Relaxed point defects in BaSrTi2O6 (I4mm)

Each is one defect in a periodic cell, named by the atoms that it adds and removes. Nearby atoms may have rearranged, and its site needn't be the most stable one. Unless it was free, the lattice is the bulk crystal's, which may come from another functional.

Ba in place of one Sr atom (Ba7O36Sr5Ti12, charge +1, atomic moments summing to 0.8 μB), loosely relaxed in HSE06:
60
Lattice="2.7871 -8.3613 -4.0103 8.3613 -2.7871 4.0103 -2.7871 -8.3613 4.0103" pbc="T T T"
Ti 2.787 -11.176 -2.07
O 4.201 -9.761 -1.952
O 1.401 -12.52 -1.939
O 1.394 -9.707 -1.936
O 6.977 -9.742 -1.928
O 1.389 -6.953 -1.945
O 4.139 -6.963 -1.937
O 1.388 -4.246 -1.942
Sr 2.798 -13.942 -0.062
Ba 0.003 -11.141 0.009
Ba 5.559 -11.146 0.006
Ba 5.577 -5.578 0.027
O 0.043 -13.909 0.1
O 5.572 -13.927 0.123
O 2.792 -11.181 0.133
O 8.345 -11.175 0.102
O -0.05 -8.371 0.132
Ba 2.796 -8.364 0.053
O 5.632 -8.357 0.132
Ba -0.002 -5.574 0.051
O 2.798 -5.521 0.136
O 0.015 -2.793 0.115
Ti 2.784 -16.761 1.941
Ti 0.088 -13.849 1.931
Ti 8.269 -11.24 1.936
Ti 5.523 -13.967 1.954
Ti 2.815 -11.135 1.968
Ti -0.026 -8.362 1.966
Ti 5.602 -8.338 1.973
Ti 2.782 -5.557 1.965
O 4.173 -15.327 2.078
O 6.955 -15.331 2.09
O 1.39 -12.524 2.098
O 4.184 -12.541 2.112
O 6.945 -12.53 2.086
O -1.378 -9.794 2.106
O 1.39 -9.77 2.116
O 4.235 -9.785 2.11
O 7.042 -9.741 2.084
O -1.39 -6.964 2.106
O 4.217 -6.952 2.115
O 6.965 -6.954 2.109
O 1.383 -6.946 2.1
O 1.388 -4.177 2.103
O 4.193 -4.177 2.099
O 6.973 -4.197 2.084
Sr 5.562 -16.723 3.954
Sr 0 -11.139 3.993
Sr 5.557 -11.149 4.014
Ba 2.793 -8.368 4.022
Sr 5.569 -5.603 3.975
Ba 8.352 -2.792 4.003
O 5.577 -13.953 4.13
O 2.794 -11.156 4.134
O -0.002 -8.359 4.128
O 5.59 -8.374 4.129
Ti 5.561 -13.931 5.965
Ti 2.778 -11.16 5.971
Ti 5.553 -8.366 5.97
O 4.177 -9.739 6.108
